Relaxed crystal structures

Li5Pb2 (R-3m), relaxed in r2SCAN:
{"group": "R-3m", "cell": {"a": 4.789, "c": 20.229}, "sites": [["Li", "3a", 0, 0, 0], ["Li", "6c", 0, 0, 0.1437], ["Li", "6c", 0, 0, 0.2844], ["Pb", "6c", 0, 0, 0.4244]]}

Li5Pb (P-3m1), relaxed in r2SCAN:
{"group": "P-3m1", "cell": {"a": 4.751, "c": 5.779}, "sites": [["Pb", "1a", 0, 0, 0], ["Li", "1b", 0, 0, 0.5], ["Li", "2d", "1/3", "2/3", 0.2023], ["Li", "2d", "1/3", "2/3", 0.7492]]}

Li13Pb3 (R-3m), relaxed in r2SCAN:
{"group": "R-3m", "cell": {"a": 4.774, "c": 45.433}, "sites": [["Pb", "3a", 0, 0, 0], ["Li", "6c", 0, 0, 0.0651], ["Li", "6c", 0, 0, 0.1242], ["Li", "6c", 0, 0, 0.193], ["Li", "6c", 0, 0, 0.2495], ["Li", "6c", 0, 0, 0.3153], ["Li", "6c", 0, 0, 0.3722], ["Pb", "6c", 0, 0, 0.4355], ["Li", "3b", 0, 0, 0.5]]}

Li13Pb3 (R-3m), relaxed in r2SCAN:
{"group": "R-3m", "cell": {"a": 4.732, "c": 47.055}, "sites": [["Pb", "3a", 0, 0, 0], ["Li", "6c", 0, 0, 0.0607], ["Li", "6c", 0, 0, 0.1185], ["Li", "6c", 0, 0, 0.189], ["Pb", "6c", 0, 0, 0.2489], ["Li", "6c", 0, 0, 0.3113], ["Li", "6c", 0, 0, 0.3727], ["Li", "6c", 0, 0, 0.4337], ["Li", "3b", 0, 0, 0.5]]}

Li3Pb2 (I4/mmm), relaxed in r2SCAN:
{"group": "I4/mmm", "cell": {"a": 3.45, "c": 17.73}, "sites": [["Li", "2a", 0, 0, 0], ["Pb", "4e", 0, 0, 0.3889], ["Li", "4e", 0, 0, 0.2055]]}

Li9Pb7 (P4/mmm), relaxed in r2SCAN:
{"group": "P4/mmm", "cell": {"a": 3.621, "c": 26.206}, "sites": [["Pb", "1a", 0, 0, 0], ["Li", "2h", 0.5, 0.5, 0.0645], ["Pb", "2g", 0, 0, 0.1307], ["Li", "2h", 0.5, 0.5, 0.1879], ["Li", "2g", 0, 0, 0.2494], ["Pb", "2h", 0.5, 0.5, 0.3054], ["Li", "2g", 0, 0, 0.3705], ["Pb", "2h", 0.5, 0.5, 0.4344], ["Li", "1b", 0, 0, 0.5]]}

Li3Pb2 (P4/mmm), relaxed in r2SCAN:
{"group": "P4/mmm", "cell": {"a": 3.59, "c": 16.756}, "sites": [["Li", "1c", 0.5, 0.5, 0], ["Pb", "2g", 0, 0, 0.1053], ["Li", "2h", 0.5, 0.5, 0.2069], ["Pb", "2g", 0, 0, 0.3112], ["Li", "2h", 0.5, 0.5, 0.3995], ["Li", "1b", 0, 0, 0.5]]}

Li7Pb5 (P4/mmm), relaxed in r2SCAN:
{"group": "P4/mmm", "cell": {"a": 3.597, "c": 19.615}, "sites": [["Pb", "1a", 0, 0, 0], ["Li", "2h", 0.5, 0.5, 0.0773], ["Li", "2g", 0, 0, 0.1569], ["Pb", "2h", 0.5, 0.5, 0.2352], ["Li", "2g", 0, 0, 0.323], ["Pb", "2h", 0.5, 0.5, 0.4105], ["Li", "1b", 0, 0, 0.5]]}

Li2Pb (I4/mmm), relaxed in r2SCAN:
{"group": "I4/mmm", "cell": {"a": 3.592, "c": 9.225}, "sites": [["Pb", "2a", 0, 0, 0], ["Li", "4e", 0, 0, 0.3303]]}

Li2Pb (Cmcm), relaxed in PBE:
{"group": "Cmcm", "cell": {"a": 9.249, "b": 5.099, "c": 5.164}, "sites": [["Li", "8g", 0.1706, 0.2138, 0.25], ["Pb", "4c", 0, 0.7163, 0.25]]}

Li8Pb5 (I4/mmm), relaxed in r2SCAN:
{"group": "I4/mmm", "cell": {"a": 3.602, "c": 41.392}, "sites": [["Pb", "2a", 0, 0, 0], ["Pb", "4e", 0, 0, 0.0833], ["Li", "4e", 0, 0, 0.1573], ["Li", "4e", 0, 0, 0.2321], ["Pb", "4e", 0, 0, 0.3056], ["Li", "4e", 0, 0, 0.3795], ["Li", "4e", 0, 0, 0.4582]]}

Li8Pb5 (I4/mmm), relaxed in PBE:
{"group": "I4/mmm", "cell": {"a": 3.62, "c": 41.82}, "sites": [["Pb", "2a", 0, 0, 0], ["Pb", "4e", 0, 0, 0.0834], ["Li", "4e", 0, 0, 0.1571], ["Li", "4e", 0, 0, 0.2323], ["Pb", "4e", 0, 0, 0.3055], ["Li", "4e", 0, 0, 0.379], ["Li", "4e", 0, 0, 0.458]]}

Li8Pb5 (I4/mmm), relaxed in PBEsol:
{"group": "I4/mmm", "cell": {"a": 3.564, "c": 41.293}, "sites": [["Pb", "2a", 0, 0, 0], ["Pb", "4e", 0, 0, 0.083], ["Li", "4e", 0, 0, 0.1569], ["Li", "4e", 0, 0, 0.2323], ["Pb", "4e", 0, 0, 0.3056], ["Li", "4e", 0, 0, 0.3794], ["Li", "4e", 0, 0, 0.4582]]}
